Relaxed surfaces of TcFeTi2 (P4/mmm)

Miller indices refer to the conventional cell with roughly a = 4.3 Å, c = 3.0 Å. A slab's termination, or an adsorbate's site, needn't be the most stable one. Unless it was free, the lattice is the bulk crystal's, which may come from another functional.

A (100) slab (3 Fe, 3 Tc and 6 Ti atoms, net moment 2.6 μB), relaxed in r2SCAN with the first 4 atoms held:
12
Lattice="3.0768 0 0 0 4.2842 0 0 0 25.4105" pbc="T T F"
Tc 0 0 11.634
Ti 1.538 2.142 11.634
Ti 1.538 0 13.776
Fe 0 2.142 13.776
Tc 0 0 7.369
Ti 1.538 2.142 7.405
Ti 1.538 0 9.482
Fe 0 2.142 9.455
Ti 1.538 2.142 15.897
Tc 0 0 15.963
Fe 0 2.142 17.979
Ti 1.538 0 18.077

A (111) slab (5 Fe, 5 Tc and 10 Ti atoms, net moment 4.1 μB), relaxed in r2SCAN:
20
Lattice="5.2746 0 0 1.7948 4.9598 0 0 0 23.3347" pbc="T T F"
Fe 1.694 1.189 7.432
Ti 4.337 1.195 7.386
Ti 2.6 3.672 7.386
Tc 5.241 3.677 7.366
Tc 3.466 2.432 9.491
Ti 6.096 2.448 9.527
Ti 4.376 4.899 9.527
Fe 7.015 4.922 9.481
Tc 1.685 1.182 11.667
Ti 4.322 1.182 11.667
Ti 2.582 3.662 11.667
Fe 5.22 3.662 11.667
Ti 6.063 2.425 13.807
Ti 4.344 4.876 13.807
Tc 6.973 4.892 13.844
Fe 3.425 2.403 13.854
Fe 1.676 1.176 15.903
Ti 4.307 1.169 15.949
Ti 2.565 3.653 15.949
Tc 5.199 3.647 15.968

A (101) slab (10 Fe, 10 Tc and 20 Ti atoms, net moment 2.1 μB), relaxed in r2SCAN:
40
Lattice="5.2746 0 0 0 8.5684 0 0 0 27.1954" pbc="T T F"
Ti 1.239 0 7.614
Tc 1.454 4.284 7.791
Ti 4.311 2.125 8.667
Ti 4.311 6.443 8.667
Fe 1.699 2.115 8.778
Fe 1.699 6.453 8.778
Tc 0.068 4.284 9.744
Tc 0.031 0 9.79
Ti 2.709 0 9.938
Ti 2.737 4.284 9.904
Fe 3.581 2.149 11.067
Fe 3.581 6.42 11.067
Ti 0.896 2.141 11.162
Ti 0.896 6.428 11.162
Tc 1.805 0 12.357
Ti 4.454 0 12.382
Tc 1.781 4.284 12.354
Ti 4.435 4.284 12.386
Fe 0.055 2.142 13.598
Ti 2.692 2.142 13.598
Fe 0.055 6.426 13.598
Ti 2.692 6.426 13.598
Ti 0.95 0 14.809
Tc 3.604 0 14.842
Ti 0.931 4.284 14.813
Tc 3.579 4.284 14.838
Ti 4.488 2.143 16.034
Ti 4.488 6.425 16.034
Fe 1.804 2.136 16.129
Fe 1.804 6.433 16.129
Ti 2.648 0 17.292
Ti 2.675 4.284 17.257
Tc 0.079 4.284 17.405
Tc 0.042 0 17.452
Fe 3.685 2.169 18.418
Fe 3.685 6.399 18.418
Ti 1.074 2.159 18.528
Ti 1.074 6.409 18.528
Tc 3.931 0 19.404
Ti 4.146 4.284 19.581

A (311) slab (9 Fe, 9 Tc and 18 Ti atoms, net moment 8.1 μB), relaxed in r2SCAN:
36
Lattice="5.2746 0 0 -0.1098 8.635 0 0 0 24.6192" pbc="T T F"
Ti 0.661 6.482 7.393
Tc 3.449 2.135 7.494
Ti 0.685 2.216 7.451
Fe 3.272 6.555 7.562
Fe 1.747 0.008 8.539
Tc 1.634 4.353 8.51
Ti 4.342 0.061 8.627
Ti 4.277 4.325 8.609
Ti 2.575 2.202 9.824
Fe 5.216 2.201 9.794
Tc 5.156 6.513 9.78
Ti 2.501 6.5 9.862
Ti 0.839 0.046 11.113
Tc 3.483 0.049 11.073
Ti 0.769 4.361 11.063
Fe 3.418 4.365 11.062
Tc 1.685 2.214 12.31
Ti 4.322 2.214 12.31
Fe 1.63 6.532 12.31
Ti 4.267 6.532 12.31
Ti 2.531 4.382 13.507
Tc 5.161 4.379 13.546
Ti 2.601 0.067 13.556
Fe 5.227 0.063 13.557
Ti 0.795 2.226 14.796
Fe 3.429 2.227 14.826
Ti 0.76 6.563 14.757
Tc 3.378 6.55 14.84
Ti 4.367 0.103 16.011
Ti 4.302 4.367 15.992
Tc 1.736 0.075 16.11
Fe 1.623 4.42 16.08
Tc 5.196 2.293 17.125
Fe -0.012 6.508 17.057
Ti 2.685 2.213 17.168
Ti 2.599 6.581 17.226

A (211) slab (14 Fe, 14 Tc and 28 Ti atoms, net moment 13.7 μB), relaxed in r2SCAN:
56
Lattice="5.2746 0 0 -1.9046 13.166 0 0 0 26.0847" pbc="T T F"
Ti 2.424 12.641 7.473
Fe -0.312 12.753 7.553
Ti 0.651 10.403 8.209
Tc 3.267 10.409 8.178
Tc 1.699 3.73 8.297
Ti 4.179 3.808 8.277
Ti -1.124 8.025 8.935
Fe -0.028 1.43 8.956
Ti 2.572 1.477 9.048
Fe 1.527 8.081 8.983
Tc -0.146 5.71 9.711
Ti 2.483 5.686 9.776
Tc 1.573 12.274 9.796
Ti -1.08 12.262 9.871
Ti 0.791 3.366 10.597
Fe 3.428 3.353 10.573
Fe -0.174 9.911 10.567
Ti 2.454 9.945 10.614
Tc 1.699 1.007 11.439
Ti 0.688 7.584 11.395
Tc 3.343 7.597 11.356
Ti 4.331 1.004 11.486
Ti 4.24 5.247 12.198
Fe 1.615 5.255 12.201
Ti 0.688 11.825 12.278
Fe 3.321 11.831 12.27
Tc -0.11 2.904 13.042
Ti 2.527 2.904 13.042
Ti -1.062 9.487 13.042
Tc 1.575 9.487 13.042
Fe -0.17 7.143 13.815
Ti 2.463 7.149 13.807
Ti 0.815 0.561 13.887
Fe 3.44 0.554 13.884
Ti 0.724 4.804 14.599
Tc 3.356 4.801 14.646
Tc -0.193 11.378 14.729
Ti 2.463 11.39 14.69
Ti 4.264 2.443 15.487
Fe 1.627 2.455 15.512
Ti 0.697 9.029 15.47
Fe 3.324 9.064 15.517
Ti 4.231 6.713 16.214
Ti 2.572 0.122 16.309
Tc 1.578 6.7 16.289
Tc 5.201 0.098 16.374
Ti 2.483 4.332 17.037
Fe -0.191 4.378 17.129
Ti -1 10.95 17.149
Fe 1.624 10.894 17.102
Ti 0.876 2 17.808
Tc 3.356 2.078 17.788
Tc -0.117 8.566 17.906
Ti 2.499 8.572 17.876
Fe 3.462 6.222 18.531
Ti 0.727 6.333 18.611

A (112) slab (16 Fe, 16 Tc and 32 Ti atoms, net moment 14.1 μB), relaxed in r2SCAN:
64
Lattice="6.0588 0 0 0 13.5905 0 0 0 25.6733" pbc="T T F"
Fe 3.029 13.432 7.529
Tc 0 13.475 7.574
Ti 1.508 2.031 8.143
Ti 4.551 2.031 8.143
Ti 1.547 8.949 8.176
Ti 4.512 8.949 8.176
Tc 3.029 4.078 8.74
Fe 0 10.937 8.655
Tc 3.029 10.88 8.691
Fe 0 4.06 8.755
Ti 1.52 6.09 9.41
Ti 4.539 6.09 9.41
Ti 1.494 12.938 9.476
Ti 4.565 12.938 9.476
Tc 0 8.2 9.995
Fe 3.029 8.207 10.041
Tc 0 1.418 10.113
Fe 3.029 1.42 10.091
Ti 1.53 3.453 10.828
Ti 4.529 3.453 10.828
Ti 1.529 10.234 10.83
Ti 4.529 10.234 10.83
Fe 0 5.499 11.429
Tc 3.029 5.496 11.45
Fe 0 12.277 11.499
Tc 3.029 12.266 11.486
Ti 1.511 7.523 12.136
Ti 4.548 7.523 12.136
Ti 1.517 0.743 12.165
Ti 4.542 0.743 12.165
Tc 0 9.557 12.813
Fe 3.029 9.558 12.822
Tc 0 2.811 12.86
Fe 3.029 2.81 12.852
Ti 1.511 4.845 13.538
Ti 4.548 4.845 13.538
Ti 1.517 11.625 13.509
Ti 4.542 11.625 13.509
Fe 0 0.091 14.174
Tc 3.029 0.101 14.188
Fe 0 6.869 14.245
Tc 3.029 6.872 14.223
Ti 1.529 2.134 14.844
Ti 4.529 2.134 14.844
Ti 1.53 8.915 14.845
Ti 4.529 8.915 14.845
Fe 3.029 4.161 15.632
Tc 0 10.95 15.561
Fe 3.029 10.948 15.583
Tc 0 4.168 15.678
Ti 1.494 13.021 16.197
Ti 4.565 13.021 16.197
Ti 1.52 6.278 16.264
Ti 4.539 6.278 16.264
Fe 0 8.308 16.919
Tc 3.029 8.29 16.933
Fe 0 1.43 17.018
Tc 3.029 1.488 16.983
Ti 1.547 3.419 17.498
Ti 4.512 3.419 17.498
Ti 1.508 10.337 17.531
Ti 4.551 10.337 17.531
Tc 0 12.483 18.099
Fe 3.029 12.526 18.144

A (210) slab (6 Fe, 6 Tc and 12 Ti atoms, net moment 5.5 μB), relaxed in r2SCAN with the first 8 atoms held:
24
Lattice="3.0768 0 0 0 9.5797 0 0 0 25.2377" pbc="T T F"
Fe 0 0.958 11.182
Ti 1.538 5.748 11.182
Tc 0 3.832 12.14
Ti 1.538 8.622 12.14
Ti 1.538 1.916 13.098
Fe 0 6.706 13.098
Tc 0 0 14.056
Ti 1.538 4.79 14.056
Fe 0 8.845 7.437
Ti 1.538 3.744 7.478
Tc 0 1.961 8.266
Ti 1.538 6.729 8.32
Fe 0 4.771 9.201
Ti 1.538 0.06 9.287
Tc 0 7.648 10.16
Ti 1.538 2.887 10.254
Ti 1.538 7.653 14.961
Fe 0 2.899 15.06
Ti 1.538 0.966 15.948
Tc 0 5.761 16.07
Ti 1.538 3.727 16.957
Fe 0 8.652 16.993
Tc 0 1.766 17.698
Ti 1.538 6.759 17.775

A (221) slab (16 Fe, 16 Tc and 32 Ti atoms, net moment 15.4 μB), relaxed in r2SCAN:
64
Lattice="6.0588 0 0 0 13.7177 0 0 0 25.5715" pbc="T T F"
Fe 3.029 0.225 7.535
Tc 0 0.002 7.562
Ti 1.51 4.733 8.149
Ti 4.549 4.733 8.149
Ti 1.497 11.75 8.096
Ti 4.561 11.75 8.096
Fe 3.029 2.744 8.659
Tc 0 2.84 8.654
Fe 0 9.706 8.72
Tc 3.029 9.676 8.707
Ti 1.478 0.744 9.432
Ti 4.581 0.744 9.432
Ti 1.542 7.662 9.383
Ti 4.516 7.662 9.383
Fe 3.029 5.508 9.99
Tc 0 5.55 9.996
Fe 0 12.381 10.075
Tc 3.029 12.385 10.063
Ti 1.497 3.489 10.79
Ti 4.562 3.489 10.79
Ti 1.533 10.336 10.777
Ti 4.526 10.336 10.777
Tc 3.029 1.443 11.432
Tc 0 8.283 11.387
Fe 3.029 8.276 11.397
Fe 0 1.443 11.454
Ti 1.516 6.243 12.089
Ti 4.543 6.243 12.089
Ti 1.512 13.099 12.115
Ti 4.547 13.099 12.115
Fe 0 4.195 12.783
Tc 3.029 4.204 12.775
Tc 0 11.02 12.796
Fe 3.029 11.029 12.789
Ti 1.518 2.126 13.456
Ti 4.541 2.126 13.456
Ti 1.514 8.981 13.482
Ti 4.545 8.981 13.482
Tc 0 0.063 14.139
Fe 3.029 0.064 14.118
Fe 0 6.948 14.174
Tc 3.029 6.942 14.185
Ti 1.496 4.888 14.794
Ti 4.562 4.888 14.794
Ti 1.532 11.735 14.782
Ti 4.527 11.735 14.782
Tc 0 2.84 15.508
Fe 3.029 2.844 15.497
Fe 0 9.717 15.582
Tc 3.029 9.674 15.575
Ti 1.552 0.763 16.14
Ti 4.507 0.763 16.14
Ti 1.487 7.562 16.189
Ti 4.572 7.562 16.189
Tc 0 5.548 16.864
Fe 3.029 5.518 16.852
Tc 3.029 12.385 16.917
Fe 0 12.481 16.913
Ti 1.519 10.491 17.422
Ti 4.539 10.491 17.422
Ti 1.532 3.474 17.476
Ti 4.527 3.474 17.476
Fe 0 1.281 18.037
Tc 3.029 1.504 18.01

A (102) slab (16 Fe, 16 Tc and 32 Ti atoms, net moment 14.7 μB), relaxed in r2SCAN:
64
Lattice="8.5684 0 0 0 9.104 0 0 0 26.283" pbc="T T F"
Ti 2.102 0.613 7.565
Tc 8.536 4.897 7.604
Fe 6.554 2.838 8.053
Ti 8.507 7.59 8.15
Fe 2.056 3.039 8.215
Ti 4.381 7.777 8.211
Tc 8.55 1.019 8.755
Tc 4.309 1.072 8.776
Ti 2.065 5.593 8.832
Ti 6.488 5.538 8.862
Ti 4.299 3.581 9.511
Fe 6.448 8.142 9.534
Fe 2.135 8.173 9.467
Ti 8.546 3.565 9.63
Tc 4.288 6.149 10.153
Ti 6.423 1.524 10.295
Ti 2.142 1.552 10.322
Tc 8.565 6.142 10.256
Fe 2.152 4.114 10.933
Fe 6.409 4.108 10.959
Ti 0.008 8.658 10.998
Ti 4.281 8.654 11.006
Tc 4.289 2.092 11.674
Tc 8.563 2.064 11.729
Ti 2.149 6.637 11.697
Ti 6.421 6.616 11.741
Fe 2.142 0.064 12.425
Fe 6.426 0.055 12.423
Ti 4.278 4.624 12.411
Ti 0.007 4.62 12.452
Ti 6.424 2.601 13.126
Tc 4.286 7.146 13.127
Ti 2.14 2.598 13.157
Tc 0.002 7.157 13.156
Ti 4.292 0.579 13.831
Ti 8.562 0.575 13.872
Fe 2.142 5.144 13.86
Fe 6.426 5.135 13.858
Ti 2.137 7.687 14.542
Tc 0.004 3.107 14.609
Tc 4.278 3.135 14.554
Ti 6.433 7.666 14.586
Fe 2.125 1.091 15.324
Fe 6.436 1.085 15.35
Ti 4.292 5.645 15.285
Ti 8.566 5.65 15.277
Ti 6.426 3.647 15.961
Ti 2.139 3.675 15.988
Tc 4.28 8.162 16.028
Tc 0.004 8.154 16.13
Ti 4.262 1.634 16.653
Fe 2.164 6.161 16.749
Ti 0.015 1.618 16.772
Fe 6.419 6.131 16.816
Ti 2.204 8.765 17.421
Tc 0.025 4.127 17.507
Tc 4.266 4.18 17.529
Ti 6.35 8.71 17.451
Fe 6.34 2.161 18.068
Ti 0.097 6.527 18.072
Ti 4.223 6.713 18.133
Fe 2.27 2.362 18.23
Tc 4.252 0.302 18.679
Ti 6.386 4.586 18.718

A (310) slab (8 Fe, 8 Tc and 16 Ti atoms, net moment 7.6 μB), relaxed in r2SCAN with the first 10 atoms held:
32
Lattice="3.0768 0 0 0 13.5478 0 0 0 25.5382" pbc="T T F"
Ti 1.538 2.032 11.414
Ti 1.538 8.806 11.414
Fe 0 0 12.092
Tc 0 6.774 12.092
Ti 1.538 4.742 12.769
Ti 1.538 11.516 12.769
Tc 0 2.71 13.447
Fe 0 9.483 13.447
Ti 1.538 0.677 14.124
Ti 1.538 7.451 14.124
Ti 1.538 0.562 7.487
Fe 0 12.234 8.111
Tc 0 5.535 8.238
Ti 1.538 10.193 8.64
Ti 1.538 3.495 8.705
Tc 0 1.379 9.313
Fe 0 8.109 9.282
Ti 1.538 6.092 10.086
Ti 1.538 12.87 10.12
Fe 0 4.064 10.704
Tc 0 10.8 10.682
Fe 0 5.451 14.834
Tc 0 12.195 14.859
Ti 1.538 3.408 15.432
Ti 1.538 10.095 15.456
Fe 0 1.365 16.195
Tc 0 8.085 16.215
Ti 1.538 6.09 16.821
Ti 1.538 12.847 16.815
Fe 0 10.633 17.389
Tc 0 4.02 17.497
Ti 1.538 2.157 18.019

A (201) slab (12 Fe, 12 Tc and 24 Ti atoms, net moment 10.5 μB), relaxed in r2SCAN:
48
Lattice="7.4981 0 0 0 8.5684 0 0 0 25.248" pbc="T T F"
Fe 4.197 6.502 7.576
Tc 7.242 8.176 7.646
Ti 5.012 0.319 8.309
Ti 1.214 2.119 8.329
Ti 5.107 4.121 8.33
Ti 1.398 6.432 8.296
Fe 6.226 6.463 9.042
Tc 2.507 0.015 9.088
Tc 2.59 4.276 9.085
Fe 6.375 2.14 9.252
Ti 0.116 4.287 9.964
Ti 3.784 6.452 10.045
Ti 0.056 8.548 10.033
Ti 3.733 2.162 10.052
Fe 1.302 2.144 10.818
Tc 5.082 4.3 10.813
Fe 1.318 6.425 10.826
Tc 5.04 0.022 10.864
Ti 2.575 4.296 11.74
Ti 2.56 0.017 11.761
Ti 6.314 2.15 11.765
Ti 6.318 6.439 11.775
Fe 3.811 2.158 12.619
Tc 0.088 4.29 12.58
Fe 3.841 6.442 12.629
Tc 0.066 0.006 12.668
Ti 5.077 0.012 13.508
Ti 1.335 2.154 13.473
Ti 5.092 4.302 13.487
Ti 1.338 6.434 13.483
Tc 2.57 0.016 14.435
Fe 6.335 2.141 14.422
Tc 2.612 4.307 14.384
Fe 6.351 6.428 14.43
Ti 3.868 2.168 15.203
Ti 0.098 4.264 15.215
Ti 3.92 6.446 15.196
Ti 0.038 0.003 15.284
Fe 1.278 6.424 15.995
Fe 1.427 2.179 16.206
Tc 5.145 4.299 16.16
Tc 5.063 8.56 16.163
Ti 2.641 4.603 16.939
Ti 6.438 6.403 16.919
Ti 2.546 8.405 16.918
Ti 6.255 2.148 16.952
Tc 0.411 3.891 17.602
Fe 3.455 2.217 17.672

A (100) slab (12 Fe, 12 Tc and 24 Ti atoms, net moment 11.5 μB), relaxed in r2SCAN:
48
Lattice="3.0768 0 0 0 17.1367 0 0 0 27.5526" pbc="T T F"
Ti 1.538 0.156 7.443
Ti 1.538 4.292 7.423
Fe 0 2.155 7.474
Fe 0 6.548 7.565
Tc 0 17.066 9.417
Tc 0 4.326 9.475
Tc 0 8.619 9.485
Ti 1.538 10.704 9.5
Tc 0 12.772 9.481
Ti 1.538 14.836 9.501
Ti 1.538 2.146 9.566
Ti 1.538 6.51 9.577
Fe 0 2.132 11.61
Ti 1.538 4.309 11.645
Fe 0 10.694 11.624
Ti 1.538 12.799 11.645
Fe 0 14.931 11.574
Ti 1.538 17.072 11.586
Fe 0 6.462 11.674
Ti 1.538 8.604 11.671
Ti 1.538 2.124 13.71
Ti 1.538 14.985 13.745
Tc 0 17.126 13.723
Tc 0 4.268 13.768
Ti 1.538 6.417 13.808
Tc 0 8.558 13.83
Ti 1.538 10.692 13.843
Tc 0 12.836 13.785
Ti 1.538 0.036 15.882
Fe 0 2.126 15.929
Ti 1.538 4.231 15.907
Fe 0 10.7 15.943
Ti 1.538 12.877 15.908
Fe 0 15.03 15.879
Fe 0 6.363 15.978
Ti 1.538 8.504 15.966
Ti 1.538 10.715 17.987
Ti 1.538 15.078 17.975
Tc 0 0.05 18.067
Ti 1.538 2.136 18.053
Tc 0 4.203 18.071
Ti 1.538 6.267 18.052
Tc 0 8.497 18.135
Tc 0 12.895 18.078
Fe 0 15.117 19.987
Ti 1.538 8.724 20.109
Fe 0 10.723 20.079
Ti 1.538 12.86 20.129
